Relaxed structures: P4/mbm RbAlF4(001) on P4/mmm TlAlF4(001)

1 cell of RbAlF4(001) on 2 of TlAlF4(001), with [010] along [110]; the film is strained by +1.0% and +1.0% in the plane and −0.4% along its normal. The learned potential PET-MAD placed the film on the substrate, for up to three pairs of terminations. DFT then relaxed up to 6 Å on each side of the interface, with the rest of the substrate held and the rest of the film rigid, and the same atoms of each slab alone.

The interface (12 Al, 48 F, 6 Rb and 6 Tl atoms), relaxed in r2SCAN+rVV10:
72
Lattice="3.623 3.623 0 -3.623 3.623 0 0 0 50.4" pbc="T T F"
Tl -3.619 3.625 7.012
F 1.804 1.823 7.901
F 1.816 5.413 7.902
F 0.002 1.495 9.675
Al -1.81 1.812 9.666
F -1.52 3.623 9.665
F 1.514 3.623 9.7
Al -1.81 5.435 9.666
F 0.002 5.756 9.658
F -1.814 1.827 11.433
F -1.799 5.423 11.433
Tl 0 0 12.803
Tl 0 3.623 12.803
F -1.812 1.812 14.162
F 1.811 1.812 14.162
Al -1.812 1.812 15.934
F 0 1.812 15.934
Al 1.811 1.812 15.934
F -1.812 3.623 15.934
F 1.812 3.623 15.934
F 0 5.434 15.934
F -1.812 1.812 17.706
F 1.811 1.812 17.706
Tl 0 0 19.065
Tl 0 3.623 19.065
F 1.912 1.918 20.435
F 1.704 5.324 20.434
F 0.016 1.489 22.061
F -1.494 3.603 22.055
Al -1.796 5.413 22.191
Al 1.829 5.415 22.19
F 1.533 3.603 22.329
F 0.018 5.715 22.323
F -1.666 1.892 23.943
F -1.888 5.284 23.942
Tl -0.023 3.537 25.33
Rb -0.048 7.132 25.264
F -1.704 1.834 26.642
F -1.877 5.311 26.642
F 1.51 3.584 28.318
F 0.013 5.71 28.3
Al -1.802 5.393 28.399
Al 1.825 5.397 28.399
F 0.011 1.45 28.493
F -1.479 3.584 28.472
F 1.742 5.355 30.154
F -1.744 5.466 30.153
Rb -0.001 3.593 31.521
Rb -0.001 7.217 31.521
F -1.809 5.407 32.867
F 1.811 5.406 32.867
F 0.001 1.461 34.623
F -1.489 3.594 34.623
F 1.49 3.596 34.627
Al -1.81 5.406 34.626
Al 1.812 5.407 34.626
F 0.002 5.728 34.628
F -1.812 5.405 36.384
F 1.813 5.407 36.385
Rb -0.001 3.593 37.73
Rb -0.001 7.217 37.731
F -1.807 5.408 39.105
F 1.802 5.406 39.106
F -0.004 1.496 40.85
F -1.505 3.594 40.864
F 1.499 3.594 40.866
Al -1.815 5.406 40.864
Al 1.809 5.406 40.865
F -0.003 5.689 40.872
F -1.826 5.404 42.629
F 1.814 5.406 42.629
Rb -0.005 3.602 43.388

The strained slab of P4/mbm RbAlF4(001) alone (6 Al, 24 F and 6 Rb atoms), relaxed in r2SCAN+rVV10:
36
Lattice="3.623 3.623 0 -3.623 3.623 0 0 0 30.72" pbc="T T F"
Rb 0.009 7.22 6.602
F -1.813 5.419 7.374
F 1.808 5.396 7.374
F -0.001 1.468 9.136
F -1.524 3.595 9.132
Al -1.812 5.408 9.133
Al 1.811 5.407 9.133
F -0.001 5.725 9.14
F 1.522 3.596 9.159
F -1.811 5.397 10.894
F 1.814 5.416 10.893
Rb -0.001 3.593 12.252
Rb -0.001 7.217 12.252
F -1.809 5.407 13.598
F 1.811 5.406 13.597
F 0.001 1.461 15.354
F -1.489 3.594 15.354
F 1.49 3.596 15.358
Al -1.81 5.406 15.356
Al 1.812 5.407 15.356
F 0.002 5.728 15.359
F -1.812 5.405 17.115
F 1.813 5.407 17.116
Rb -0.001 3.593 18.461
Rb -0.001 7.217 18.461
F -1.807 5.408 19.836
F 1.802 5.406 19.837
F -0.004 1.496 21.581
F -1.505 3.594 21.594
F 1.499 3.594 21.596
Al -1.815 5.406 21.595
Al 1.809 5.406 21.596
F -0.003 5.689 21.602
F -1.826 5.404 23.36
F 1.814 5.406 23.36
Rb -0.005 3.602 24.119
